Relaxed point defects in Zn2Ga2O5 (R3m)

Each is one defect in a periodic cell, named by the atoms that it adds and removes. Nearby atoms may have rearranged, and its site needn't be the most stable one. Unless it was free, the lattice is the bulk crystal's, which may come from another functional.

One interstitial Cl atom (ClGa18O45Zn18, charge -1), loosely relaxed in r2SCAN:
82
Lattice="-9.5292 0 0 -4.7646 8.2525 0 -1.5882 -0.9169 -11.2117" pbc="T T T"
Zn -4.762 -0.852 -11.17
Zn -9.526 1.849 -11.204
Zn -7.868 4.541 -11.158
Zn -12.691 7.331 -11.204
Zn -11.18 4.547 -11.149
O -11.125 0.914 -10.517
O -7.937 0.92 -10.506
O -12.761 3.635 -10.452
O -14.301 6.414 -10.518
O -4.77 0.955 -10.433
O -9.517 3.637 -10.429
O -6.307 3.634 -10.429
O -11.14 6.443 -10.432
O -7.914 6.431 -10.427
Ga -11.117 0.919 -8.538
Ga -7.946 0.918 -8.504
Ga -4.771 0.926 -8.487
O -9.53 1.817 -8.479
O -6.37 1.825 -8.454
O -3.171 1.821 -8.474
Ga -12.715 3.666 -8.519
Ga -9.529 3.66 -8.497
Ga -6.346 3.66 -8.484
O -11.117 4.587 -8.499
O -4.773 4.603 -8.471
Ga -14.295 6.424 -8.54
Ga -11.128 6.426 -8.499
Ga -7.937 6.422 -8.498
O -12.723 7.349 -8.481
O -7.935 4.591 -8.435
O -9.523 7.338 -8.431
O -6.349 7.342 -8.441
O -12.705 3.668 -6.574
O -11.109 0.932 -6.515
O -7.944 0.916 -6.473
O -4.776 0.936 -6.497
O -9.537 3.648 -6.51
O -6.341 3.647 -6.497
O -14.277 6.42 -6.516
O -11.141 6.419 -6.511
O -7.939 6.416 -6.422
Zn -3.168 1.856 -5.876
Zn -7.938 4.532 -5.872
Zn -11.138 4.571 -5.873
Zn -4.74 4.58 -5.876
Zn -9.571 7.358 -5.887
Zn -6.306 7.362 -5.889
Zn -9.535 1.824 -5.8
Zn -6.36 1.827 -5.789
Zn -12.717 7.334 -5.802
O -3.182 1.901 -3.965
O -11.179 4.551 -3.964
O -4.713 4.552 -3.964
O -7.944 4.591 -3.871
O -9.536 7.333 -3.879
O -6.358 7.331 -3.879
O -9.535 1.837 -3.841
O -6.356 1.837 -3.834
O -12.709 7.334 -3.843
Ga -7.948 6.426 -3.484
Ga -3.184 3.668 -2.978
Ga -7.947 0.919 -2.883
Ga -4.738 0.995 -2.862
Ga -1.626 0.996 -2.867
Ga -9.619 3.663 -2.857
Ga -6.275 3.662 -2.858
Ga -11.173 6.354 -2.864
Ga -4.721 6.354 -2.868
O -9.545 0 -1.956
O -6.353 0 -1.951
O -11.134 2.756 -1.962
O -7.95 2.766 -1.951
O -4.758 2.756 -1.958
O -12.712 5.495 -1.968
O -3.181 0.614 -1.856
O -10.082 5.194 -1.841
O -5.798 5.186 -1.841
Cl -7.938 6.403 -1.324
Zn -4.754 2.749 -0.007
Zn -1.612 2.747 -0.016
Zn -3.186 5.483 -0.023
Zn -4.785 8.242 -0.004

One interstitial Cl atom (ClGa18O45Zn18, charge +1), loosely relaxed in r2SCAN:
82
Lattice="-9.5292 0 0 -4.7646 8.2525 0 -1.5882 -0.9169 -11.2117" pbc="T T T"
Zn -6.379 1.847 -11.209
Zn -4.763 -0.839 -10.942
Zn -11.219 4.523 -10.904
O -11.142 0.895 -10.537
O -7.955 0.898 -10.546
O -4.794 0.996 -10.452
O -12.828 3.606 -10.463
O -9.517 3.661 -10.53
O -6.424 3.686 -10.531
O -14.312 6.413 -10.537
O -7.941 6.387 -10.505
O -11.165 6.447 -10.427
O -9.544 1.82 -8.556
Ga -6.394 3.668 -8.566
O -11.162 4.563 -8.585
Ga -14.307 6.405 -8.555
Ga -11.129 0.911 -8.55
Ga -7.961 0.911 -8.543
Ga -4.79 0.946 -8.476
O -6.392 1.839 -8.515
O -3.181 1.811 -8.489
Ga -12.763 3.64 -8.47
Ga -9.559 3.648 -8.539
O -4.81 4.581 -8.516
Ga -11.158 6.415 -8.468
Ga -7.951 6.41 -8.513
O -12.742 7.343 -8.489
O -9.537 7.339 -8.493
O -6.371 7.326 -8.478
O -7.984 4.589 -8.439
O -9.605 3.631 -6.551
O -11.118 0.939 -6.539
O -7.956 0.909 -6.518
O -4.787 0.938 -6.511
O -6.356 3.642 -6.539
O -12.72 3.65 -6.522
O -14.281 6.385 -6.536
O -11.148 6.381 -6.524
O -7.95 6.409 -6.422
Zn -7.981 4.496 -5.981
Zn -6.299 7.363 -5.972
Zn -4.787 4.562 -5.865
Zn -12.731 7.33 -5.851
Zn -9.59 7.357 -5.917
Zn -9.535 1.815 -5.836
Zn -6.384 1.834 -5.835
Zn -3.175 1.818 -5.837
Zn -11.151 4.558 -5.823
O -9.518 7.292 -3.961
O -9.515 1.8 -3.87
O -6.343 1.816 -3.872
O -3.158 1.79 -3.879
O -7.98 4.501 -3.948
O -4.701 4.519 -3.924
O -11.094 4.551 -3.877
O -12.704 7.299 -3.883
O -6.322 7.36 -3.944
Ga -7.812 6.313 -3.615
Ga -7.925 0.886 -2.924
Ga -1.541 0.927 -2.915
Ga -4.77 0.962 -2.939
Ga -9.536 3.578 -2.913
Ga -6.291 3.618 -2.907
Ga -3.164 3.638 -2.934
Ga -11.179 6.366 -2.948
Ga -4.715 6.35 -2.918
O -6.195 5.385 -2.07
O -9.524 -0.039 -1.99
O -6.336 -0.033 -2.006
O -11.108 2.72 -1.971
O -7.93 2.732 -1.98
O -4.743 2.736 -1.967
O -12.705 5.468 -1.971
O -3.118 0.315 -1.793
O -9.8 5.251 -1.779
Cl -8.601 6.747 -1.615
Zn -6.391 5.506 -0.123
Zn -7.956 2.739 -0.005
Zn -1.611 2.735 -0.007
Zn -3.225 5.484 -0.004
Zn -11.133 8.242 -0.022
Zn -4.786 8.235 -0.027

One interstitial Cl atom (ClGa18O45Zn18, atomic moments summing to 0.9 μB), loosely relaxed in r2SCAN:
82
Lattice="-9.5292 0 0 -4.7646 8.2525 0 -1.5882 -0.9169 -11.2117" pbc="T T T"
Zn -9.521 1.826 -11.202
Zn -6.363 1.859 -11.206
Zn -4.803 4.572 -11.208
Zn -12.683 7.323 -11.203
Zn -4.754 -0.801 -11.003
Zn -11.219 4.519 -10.981
O -11.135 0.919 -10.525
O -7.935 0.906 -10.512
O -9.522 3.649 -10.482
O -6.41 3.693 -10.508
O -14.288 6.418 -10.516
O -7.922 6.422 -10.473
O -4.779 1.02 -10.423
O -12.816 3.616 -10.431
O -11.157 6.454 -10.365
Ga -11.12 0.921 -8.539
Ga -7.948 0.919 -8.508
Ga -4.781 0.947 -8.459
O -9.532 1.824 -8.513
O -6.381 1.851 -8.483
Ga -12.751 3.657 -8.474
Ga -9.551 3.659 -8.509
Ga -6.392 3.68 -8.54
O -11.148 4.575 -8.522
O -4.809 4.596 -8.49
Ga -14.296 6.421 -8.533
Ga -7.941 6.427 -8.496
O -6.352 7.341 -8.474
O -9.521 7.356 -8.478
O -3.171 1.821 -8.449
O -7.976 4.601 -8.445
Ga -11.132 6.429 -8.438
O -12.731 7.351 -8.44
O -11.105 0.934 -6.519
O -7.941 0.921 -6.482
O -4.785 0.924 -6.487
O -9.571 3.647 -6.518
O -12.725 3.675 -6.531
O -6.369 3.659 -6.513
O -14.28 6.412 -6.506
O -11.11 6.413 -6.488
O -7.937 6.426 -6.452
Zn -3.17 1.841 -5.864
Zn -7.972 4.547 -5.91
Zn -4.784 4.578 -5.861
Zn -6.313 7.364 -5.904
Zn -9.528 1.824 -5.82
Zn -6.365 1.848 -5.811
Zn -11.148 4.569 -5.832
Zn -12.711 7.338 -5.822
Zn -9.542 7.355 -5.817
O -9.492 1.815 -3.854
O -3.154 1.859 -3.932
O -7.955 4.519 -3.897
O -4.69 4.537 -3.934
O -11.131 4.557 -3.914
O -12.654 7.308 -3.852
O -9.413 7.271 -3.85
O -6.295 7.372 -3.893
O -6.305 1.806 -3.846
Ga -7.724 6.294 -3.387
Ga -3.149 3.652 -2.963
Ga -7.883 0.886 -2.892
Ga -4.684 0.959 -2.885
Ga -1.532 0.972 -2.896
Ga -9.545 3.596 -2.886
Ga -6.257 3.613 -2.894
Ga -11.111 6.341 -2.88
Ga -4.67 6.361 -2.903
O -9.482 -0.019 -1.964
O -6.288 -0.031 -1.962
O -11.103 2.745 -1.978
O -7.9 2.729 -1.96
O -4.738 2.776 -1.954
O -6.135 5.375 -2.046
O -12.716 5.477 -1.955
O -3.063 0.615 -1.789
O -10.012 5.101 -1.779
Cl -8.394 6.671 -1.351
Zn -6.387 5.521 -0.07
Zn -1.606 2.751 -0.029
Zn -4.765 8.245 -0.002

One interstitial B atom (BGa18O45Zn18, charge +3), loosely relaxed in r2SCAN:
82
Lattice="-9.5292 0 0 -4.7646 8.2525 0 -1.5882 -0.9169 -11.2117" pbc="T T T"
O -7.931 6.422 -11.062
Zn -4.892 -0.858 -10.995
Zn -10.98 -0.845 -11.004
Zn -7.952 4.442 -10.998
O -7.939 0.924 -10.529
O -11.117 0.975 -10.521
O -4.782 0.974 -10.524
O -9.587 3.627 -10.512
O -6.309 3.626 -10.525
O -12.707 3.662 -10.531
O -14.234 6.387 -10.52
O -11.184 6.392 -10.513
O -7.949 4.684 -8.663
O -9.45 7.279 -8.665
O -6.434 7.286 -8.641
Ga -11.124 0.922 -8.531
Ga -7.947 0.919 -8.542
Ga -4.752 0.912 -8.542
O -9.529 1.838 -8.496
O -6.353 1.837 -8.47
O -3.178 1.837 -8.507
Ga -12.706 3.666 -8.544
Ga -9.538 3.674 -8.508
Ga -6.349 3.684 -8.542
O -11.123 4.584 -8.477
O -4.76 4.583 -8.509
Ga -14.289 6.41 -8.528
Ga -11.121 6.411 -8.507
O -12.704 7.342 -8.498
Ga -7.946 6.417 -8.071
O -4.741 0.851 -6.556
O -6.392 3.72 -6.555
O -11.122 0.892 -6.549
O -7.959 0.906 -6.518
O -12.715 3.654 -6.493
O -9.494 3.692 -6.517
O -14.308 6.416 -6.544
O -11.079 6.435 -6.515
O -7.956 6.409 -6.254
Zn -6.341 1.839 -6.039
Zn -9.536 1.833 -5.891
Zn -3.18 1.817 -5.88
Zn -11.125 4.577 -5.861
Zn -4.769 4.576 -5.876
Zn -12.705 7.33 -5.888
Zn -6.272 7.373 -5.81
Zn -7.94 4.502 -5.726
Zn -9.6 7.372 -5.722
O -6.354 1.84 -4.026
O -9.508 1.776 -3.863
O -3.216 1.766 -3.855
O -11.109 4.59 -3.876
O -4.84 4.587 -3.852
O -6.337 7.345 -3.913
O -12.743 7.388 -3.859
O -7.864 4.586 -3.778
O -9.493 7.41 -3.775
Ga -7.857 0.973 -3.084
Ga -4.875 0.994 -3.052
Ga -6.348 3.546 -3.051
Ga -1.592 0.97 -3.035
Ga -7.974 6.403 -3.001
Ga -4.723 6.395 -3.031
Ga -9.547 3.671 -2.876
Ga -3.166 3.68 -2.918
Ga -11.128 6.412 -2.874
O -6.38 0.068 -2.014
O -11.127 2.746 -1.999
O -7.906 2.708 -2.015
O -4.812 2.733 -2.022
O -12.716 5.508 -1.997
O -9.534 5.508 -1.98
O -6.348 5.924 -1.811
O -7.568 8.052 -1.809
O -5.117 8.057 -1.814
B -6.338 7.347 -1.293
Zn -6.357 0.024 -0.029
Zn -7.929 2.738 -0.03
Zn -4.783 2.741 -0.042
Zn -11.125 2.763 -0.012
Zn -12.691 5.486 -0.011
Zn -9.547 5.493 -0.001

One interstitial B atom (BGa18O45Zn18, charge +1), loosely relaxed in r2SCAN:
82
Lattice="-9.5292 0 0 -4.7646 8.2525 0 -1.5882 -0.9169 -11.2117" pbc="T T T"
Zn -11.105 -0.909 -11.208
Zn -7.943 -0.908 -11.186
Zn -4.768 -0.905 -11.206
Zn -12.703 1.837 -11.196
Zn -9.523 1.826 -11.184
Zn -14.289 4.59 -11.198
Zn -11.119 4.583 -11.194
Zn -7.933 4.576 -11.208
Zn -6.356 1.833 -11.071
O -7.95 6.415 -10.562
O -11.122 0.928 -10.546
O -7.952 0.911 -10.512
O -4.745 0.909 -10.522
O -12.706 3.67 -10.531
O -9.524 3.675 -10.537
O -6.348 3.692 -10.524
O -14.287 6.414 -10.546
O -11.11 6.42 -10.536
O -9.532 1.825 -8.551
O -6.357 1.836 -8.555
Ga -12.719 3.665 -8.551
Ga -9.529 3.655 -8.578
Ga -11.129 6.427 -8.577
Ga -7.926 6.429 -8.597
O -6.343 7.346 -8.57
Ga -11.117 0.92 -8.519
Ga -7.947 0.917 -8.487
Ga -4.76 0.93 -8.539
O -3.171 1.836 -8.532
Ga -6.338 3.672 -8.541
O -11.124 4.583 -8.517
O -7.937 4.586 -8.518
O -4.762 4.599 -8.53
Ga -14.294 6.427 -8.518
O -12.714 7.343 -8.546
O -9.527 7.342 -8.514
O -9.528 3.634 -6.582
O -11.145 6.435 -6.579
O -7.904 6.439 -6.592
O -11.121 0.919 -6.516
O -7.939 0.921 -6.502
O -4.771 0.961 -6.534
O -6.316 3.647 -6.537
O -12.747 3.65 -6.534
O -14.295 6.429 -6.515
Zn -11.151 4.564 -6.071
Zn -7.911 4.571 -6.079
Zn -9.524 7.369 -6.075
Zn -9.536 1.837 -5.831
Zn -6.357 1.838 -5.816
Zn -3.174 1.834 -5.828
Zn -4.767 4.6 -5.827
Zn -12.702 7.332 -5.83
Zn -6.355 7.339 -5.832
B -9.519 5.487 -4.179
O -10.726 4.793 -4.084
O -8.314 4.793 -4.082
O -9.513 6.881 -4.086
O -6.361 7.331 -3.851
O -9.533 1.836 -3.85
O -6.326 1.853 -3.839
O -3.213 1.854 -3.845
O -4.769 4.554 -3.845
O -12.692 7.326 -3.848
Ga -7.953 0.907 -2.941
Ga -1.584 0.909 -2.945
Ga -4.765 6.424 -2.947
Ga -4.768 1.048 -2.802
Ga -6.25 3.604 -2.808
Ga -3.292 3.601 -2.806
Ga -9.533 3.511 -2.735
Ga -11.236 6.486 -2.732
Ga -7.818 6.495 -2.746
O -9.531 -0.007 -1.972
O -6.285 0.013 -1.988
O -3.245 0.015 -1.99
O -11.168 2.792 -1.988
O -7.897 2.796 -1.982
O -12.684 5.431 -1.991
O -6.381 5.434 -1.99
O -9.535 5.499 -1.946
O -4.768 2.753 -1.841

One interstitial B atom (BGa18O45Zn18, charge +2, atomic moments summing to 0.7 μB), loosely relaxed in r2SCAN:
82
Lattice="-9.5292 0 0 -4.7646 8.2525 0 -1.5882 -0.9169 -11.2117" pbc="T T T"
Zn -11.105 -0.909 -11.203
Zn -7.943 -0.909 -11.18
Zn -4.769 -0.907 -11.202
Zn -9.523 1.828 -11.178
Zn -3.175 1.838 -11.191
Zn -14.289 4.587 -11.193
Zn -11.12 4.582 -11.187
Zn -7.935 4.576 -11.203
Zn -6.357 1.832 -11.06
O -11.122 0.928 -10.555
O -14.287 6.412 -10.555
O -7.95 6.414 -10.571
O -7.955 0.909 -10.518
O -4.744 0.907 -10.53
O -12.707 3.669 -10.536
O -9.524 3.675 -10.541
O -6.35 3.693 -10.53
O -11.11 6.419 -10.541
O -6.357 1.835 -8.559
Ga -12.719 3.664 -8.551
Ga -9.53 3.656 -8.578
Ga -11.129 6.427 -8.577
Ga -7.926 6.428 -8.6
O -6.343 7.345 -8.57
Ga -11.117 0.919 -8.518
Ga -7.948 0.916 -8.484
Ga -4.758 0.93 -8.539
O -9.532 1.825 -8.548
O -3.17 1.835 -8.534
Ga -6.338 3.671 -8.54
O -11.124 4.583 -8.519
O -7.936 4.586 -8.519
O -4.762 4.598 -8.532
Ga -14.294 6.425 -8.518
O -12.715 7.342 -8.544
O -9.527 7.342 -8.518
O -9.528 3.635 -6.576
O -11.143 6.434 -6.574
O -7.905 6.437 -6.587
O -11.119 0.916 -6.508
O -7.937 0.92 -6.494
O -4.769 0.961 -6.529
O -12.746 3.648 -6.529
O -6.315 3.646 -6.531
O -14.294 6.425 -6.508
Zn -11.15 4.564 -6.082
Zn -7.91 4.571 -6.086
Zn -9.523 7.368 -6.085
Zn -9.534 1.836 -5.835
Zn -6.354 1.836 -5.82
Zn -3.172 1.832 -5.833
Zn -4.765 4.596 -5.831
Zn -12.701 7.33 -5.833
Zn -6.354 7.335 -5.837
B -9.526 5.494 -4.169
O -10.733 4.797 -4.077
O -8.322 4.8 -4.077
O -9.519 6.888 -4.078
O -9.531 1.84 -3.844
O -6.321 1.854 -3.831
O -3.214 1.853 -3.838
O -4.767 4.548 -3.838
O -12.693 7.328 -3.842
O -6.361 7.329 -3.846
Ga -1.582 0.909 -2.952
Ga -4.765 6.426 -2.953
Ga -7.954 0.909 -2.945
Ga -4.765 1.051 -2.795
Ga -6.243 3.602 -2.798
Ga -3.294 3.6 -2.801
Ga -7.822 6.491 -2.754
Ga -9.531 3.52 -2.742
Ga -11.236 6.485 -2.74
O -9.532 -0.003 -1.975
O -6.278 0.009 -1.995
O -3.252 0.009 -1.997
O -11.167 2.808 -1.996
O -7.896 2.811 -1.989
O -12.679 5.429 -1.998
O -6.387 5.432 -1.997
O -9.535 5.501 -1.944
O -4.766 2.753 -1.838

One interstitial Mg atom (Ga18MgO45Zn18, charge +2), relaxed in r2SCAN:
82
Lattice="-9.5292 0 0 -4.7646 8.2525 0 -1.5882 -0.9169 -11.2117" pbc="T T T"
Zn -12.678 1.813 -11.19
Zn -9.524 1.836 -11.194
Zn -6.384 1.813 -11.189
Zn -14.295 4.617 -11.192
Zn -12.696 7.335 -11.196
Zn -6.35 7.333 -11.196
O -4.765 0.894 -10.555
O -12.688 3.677 -10.559
O -6.369 3.677 -10.557
O -11.084 0.902 -10.49
O -7.973 0.896 -10.483
O -9.53 3.68 -10.475
O -11.102 6.408 -10.48
O -7.948 6.41 -10.472
O -14.285 6.455 -10.49
Ga -4.764 0.948 -8.601
O -6.369 1.826 -8.597
O -3.158 1.825 -8.603
Ga -12.734 3.654 -8.605
Ga -6.325 3.654 -8.603
O -4.765 4.609 -8.601
Ga -11.108 0.916 -8.492
Ga -7.947 0.915 -8.486
Ga -9.53 3.683 -8.519
Ga -14.289 6.431 -8.49
Ga -11.103 6.413 -8.529
Ga -7.949 6.412 -8.51
O -9.528 1.865 -8.414
O -11.136 4.578 -8.393
O -7.925 4.574 -8.399
O -12.676 7.324 -8.409
O -6.373 7.324 -8.417
O -9.528 7.354 -8.395
O -4.763 1.096 -6.602
O -6.189 3.577 -6.604
O -3.34 3.574 -6.604
O -11.123 0.92 -6.483
O -7.936 0.922 -6.48
O -14.289 6.41 -6.481
O -8.03 6.361 -6.357
O -9.53 3.779 -6.347
O -11.016 6.36 -6.34
Zn -11.371 4.439 -6.01
Zn -7.69 4.435 -6.002
Zn -9.522 7.62 -6.003
Zn -6.368 1.822 -5.792
Zn -3.156 1.821 -5.788
Zn -9.53 1.858 -5.818
Zn -4.764 4.606 -5.785
Zn -12.681 7.322 -5.82
Zn -6.366 7.322 -5.823
Mg -9.538 5.495 -4.926
O -11.061 4.617 -3.931
O -8.001 4.618 -3.941
O -9.525 7.263 -3.94
O -9.528 1.83 -3.838
O -6.352 1.836 -3.841
O -3.184 1.838 -3.84
O -4.767 4.579 -3.838
O -12.709 7.341 -3.839
O -6.349 7.339 -3.845
Ga -7.954 0.912 -2.916
Ga -4.766 0.943 -2.883
Ga -1.581 0.915 -2.918
Ga -6.345 3.664 -2.886
Ga -3.194 3.661 -2.872
Ga -4.767 6.432 -2.918
Ga -9.535 3.605 -2.829
Ga -11.175 6.453 -2.829
Ga -7.892 6.459 -2.842
O -6.324 0.003 -1.957
O -3.2 0 -1.962
O -11.127 2.77 -1.957
O -7.933 2.78 -1.955
O -12.699 5.493 -1.958
O -9.526 5.509 -1.969
O -6.377 5.493 -1.963
O -9.538 0.001 -1.942
O -4.776 2.754 -1.939
Zn -9.514 5.503 -0.01
Zn -6.365 5.507 -0.002
Zn -7.933 8.235 -0.002

One interstitial Mg atom (Ga18MgO45Zn18), loosely relaxed in r2SCAN:
82
Lattice="-9.5292 0 0 -4.7646 8.2525 0 -1.5882 -0.9169 -11.2117" pbc="T T T"
Zn -10.939 -0.814 -11.049
Zn -4.936 -0.813 -11.048
Zn -7.942 4.38 -11.049
O -7.939 6.42 -10.68
O -7.947 0.916 -10.514
O -11.132 0.994 -10.484
O -4.754 0.996 -10.488
O -9.599 3.63 -10.487
O -6.283 3.64 -10.487
O -12.716 3.666 -10.525
O -14.234 6.372 -10.483
O -11.181 6.382 -10.49
Ga -12.706 3.672 -8.556
O -7.942 4.595 -8.62
O -9.524 7.337 -8.622
O -6.356 7.337 -8.621
Ga -11.12 0.93 -8.48
Ga -7.941 0.92 -8.521
Ga -4.766 0.936 -8.493
O -9.527 1.831 -8.478
O -6.36 1.833 -8.509
O -3.175 1.841 -8.473
Ga -9.544 3.666 -8.492
Ga -6.342 3.663 -8.493
O -11.123 4.586 -8.502
O -4.762 4.588 -8.476
Ga -14.287 6.415 -8.479
Ga -11.128 6.413 -8.494
Ga -7.939 6.424 -8.524
O -12.709 7.343 -8.48
O -11.119 0.886 -6.5
O -7.928 0.927 -6.522
O -4.778 0.899 -6.528
O -12.695 3.677 -6.531
O -9.516 3.69 -6.529
O -6.377 3.669 -6.528
O -14.322 6.436 -6.499
O -11.092 6.425 -6.529
O -7.935 6.425 -6.55
Zn -9.514 1.842 -5.883
Zn -3.193 1.847 -5.887
Zn -4.764 4.566 -5.884
Zn -12.692 7.348 -5.882
Zn -6.355 1.835 -5.824
Zn -11.121 4.586 -5.838
Zn -7.94 4.591 -5.836
Zn -9.524 7.337 -5.834
Zn -6.369 7.327 -5.772
O -9.503 1.843 -3.908
O -6.349 1.831 -3.867
O -3.21 1.838 -3.909
O -11.118 4.585 -3.888
O -7.938 4.557 -3.882
O -4.778 4.554 -3.907
O -9.546 7.346 -3.881
O -12.682 7.351 -3.907
O -6.358 7.33 -3.771
Ga -1.591 1.09 -3.107
Ga -8.093 6.325 -3.07
Ga -4.613 6.329 -3.104
Ga -7.923 0.925 -2.914
Ga -4.784 0.925 -2.905
Ga -6.352 3.641 -2.905
Ga -9.538 3.661 -2.926
Ga -3.183 3.664 -2.937
Ga -11.125 6.412 -2.924
O -6.357 -0.01 -1.969
O -7.949 2.748 -1.97
O -11.125 2.765 -2.003
O -4.761 2.75 -1.966
O -12.697 5.488 -2
O -9.553 5.486 -1.985
O -9.494 0.015 -1.892
O -3.203 0.021 -1.884
O -6.356 5.465 -1.884
Mg -6.346 7.337 -1.41
Zn -6.36 0.005 -0.015
Zn -7.943 2.742 -0.017
Zn -4.771 2.748 -0.009
Zn -11.12 2.766 -0.042
Zn -12.699 5.495 -0.039
Zn -9.546 5.493 -0.019

One interstitial Mg atom (Ga18MgO45Zn18, charge +1, atomic moments summing to 0.7 μB), loosely relaxed in r2SCAN:
82
Lattice="-9.5292 0 0 -4.7646 8.2525 0 -1.5882 -0.9169 -11.2117" pbc="T T T"
Zn -10.941 -0.816 -11.038
Zn -4.927 -0.818 -11.036
Zn -7.94 4.391 -11.037
O -7.935 6.422 -10.683
O -7.948 0.915 -10.523
O -11.131 0.992 -10.489
O -4.755 0.992 -10.494
O -9.593 3.633 -10.493
O -6.286 3.64 -10.495
O -12.714 3.664 -10.529
O -14.235 6.371 -10.49
O -11.178 6.383 -10.496
Ga -12.705 3.67 -8.554
O -7.942 4.597 -8.617
O -9.521 7.335 -8.62
O -6.357 7.335 -8.615
Ga -11.12 0.931 -8.481
Ga -7.941 0.919 -8.526
Ga -4.766 0.936 -8.494
O -9.527 1.831 -8.483
O -6.361 1.833 -8.514
O -3.176 1.84 -8.478
Ga -9.544 3.665 -8.493
Ga -6.341 3.662 -8.495
O -11.123 4.586 -8.505
O -4.762 4.587 -8.48
Ga -14.285 6.413 -8.481
Ga -11.128 6.412 -8.494
Ga -7.939 6.423 -8.497
O -12.708 7.342 -8.486
O -11.12 0.886 -6.497
O -7.927 0.925 -6.522
O -4.777 0.898 -6.526
O -12.694 3.674 -6.527
O -9.517 3.687 -6.526
O -6.375 3.666 -6.527
O -14.319 6.432 -6.496
O -11.093 6.421 -6.526
O -7.936 6.421 -6.53
Zn -9.513 1.838 -5.887
Zn -3.193 1.845 -5.888
Zn -4.762 4.563 -5.888
Zn -12.69 7.347 -5.887
Zn -6.354 1.832 -5.828
Zn -11.12 4.583 -5.837
Zn -7.939 4.578 -5.837
Zn -9.531 7.339 -5.834
Zn -6.363 7.328 -5.782
O -9.509 1.839 -3.907
O -6.351 1.834 -3.866
O -3.207 1.833 -3.906
O -11.119 4.586 -3.881
O -7.938 4.565 -3.879
O -4.781 4.56 -3.904
O -9.54 7.346 -3.877
O -12.691 7.351 -3.905
O -6.357 7.329 -3.781
Ga -1.591 1.085 -3.1
Ga -8.085 6.33 -3.064
Ga -4.624 6.334 -3.104
Ga -7.926 0.927 -2.92
Ga -4.784 0.928 -2.909
Ga -6.355 3.643 -2.909
Ga -9.539 3.663 -2.923
Ga -3.184 3.665 -2.934
Ga -11.125 6.414 -2.921
O -6.359 -0.006 -1.974
O -11.126 2.764 -2.001
O -7.95 2.751 -1.974
O -4.764 2.754 -1.97
O -12.704 5.494 -2.002
O -9.55 5.491 -1.984
O -9.507 0.019 -1.903
O -3.191 0.02 -1.894
O -6.361 5.48 -1.895
Mg -6.344 7.341 -1.397
Zn -6.359 0.003 -0.015
Zn -7.943 2.743 -0.016
Zn -4.772 2.746 -0.007
Zn -11.12 2.765 -0.034
Zn -12.696 5.492 -0.034
Zn -9.546 5.492 -0.013

One interstitial Cu atom (CuGa18O45Zn18, charge +1), loosely relaxed in r2SCAN:
82
Lattice="-9.5292 0 0 -4.7646 8.2525 0 -1.5882 -0.9169 -11.2117" pbc="T T T"
Zn -9.534 1.831 -11.169
Zn -6.345 1.83 -11.192
Zn -3.177 1.826 -11.193
Zn -4.76 4.582 -11.198
Zn -12.713 7.336 -11.173
Zn -11.164 4.557 -11.06
O -7.952 6.415 -10.774
O -11.127 0.875 -10.481
O -7.933 0.923 -10.51
O -4.761 0.911 -10.451
O -12.75 3.636 -10.472
O -9.484 3.687 -10.47
O -14.332 6.425 -10.483
O -11.086 6.448 -10.475
O -6.333 3.66 -10.445
Ga -7.948 6.42 -8.953
O -11.123 4.585 -8.565
Ga -11.122 0.908 -8.503
Ga -7.944 0.921 -8.504
Ga -4.76 0.915 -8.479
O -9.531 1.837 -8.537
O -6.358 1.832 -8.501
O -3.174 1.826 -8.505
Ga -12.715 3.66 -8.475
Ga -9.527 3.679 -8.48
Ga -6.347 3.674 -8.474
O -4.765 4.592 -8.499
Ga -14.305 6.419 -8.504
Ga -11.117 6.42 -8.488
O -12.711 7.343 -8.537
O -7.936 4.688 -8.382
O -9.446 7.284 -8.376
O -6.448 7.281 -8.38
O -7.948 0.914 -6.5
O -11.104 0.959 -6.53
O -4.772 0.954 -6.509
O -9.574 3.646 -6.523
O -6.322 3.639 -6.507
O -12.691 3.668 -6.515
O -14.247 6.4 -6.529
O -11.169 6.383 -6.527
Zn -6.253 7.386 -5.968
Zn -7.948 4.458 -5.92
Zn -9.646 7.382 -5.941
Zn -9.524 1.829 -5.791
Zn -6.365 1.822 -5.792
Zn -3.17 1.844 -5.827
Zn -11.131 4.573 -5.781
Zn -4.743 4.574 -5.826
O -7.949 6.414 -5.847
Zn -12.708 7.341 -5.793
Ga -7.94 6.436 -3.954
O -3.177 1.855 -3.882
O -7.956 4.493 -3.884
O -4.749 4.575 -3.881
O -9.633 7.376 -3.899
O -6.259 7.389 -3.925
O -6.361 1.839 -3.833
O -9.528 1.859 -3.845
O -11.118 4.583 -3.841
O -12.69 7.329 -3.845
Ga -7.941 0.925 -2.9
Ga -4.776 0.938 -2.9
Ga -1.59 0.947 -2.92
Ga -9.551 3.664 -2.856
Ga -6.339 3.66 -2.892
Ga -3.182 3.668 -2.91
Ga -11.135 6.412 -2.86
Ga -4.739 6.41 -2.917
O -9.523 0.015 -2
O -3.187 0.148 -1.975
O -6.359 0.005 -1.923
O -11.132 2.742 -1.937
O -7.948 2.763 -1.918
O -4.758 2.757 -1.941
O -6.206 5.425 -1.946
O -12.721 5.502 -1.941
O -9.699 5.42 -1.839
Cu -7.967 6.356 -1.673
Zn -9.453 0.04 -0.098
Zn -3.265 0.105 -0.057
Zn -6.283 5.369 -0.021
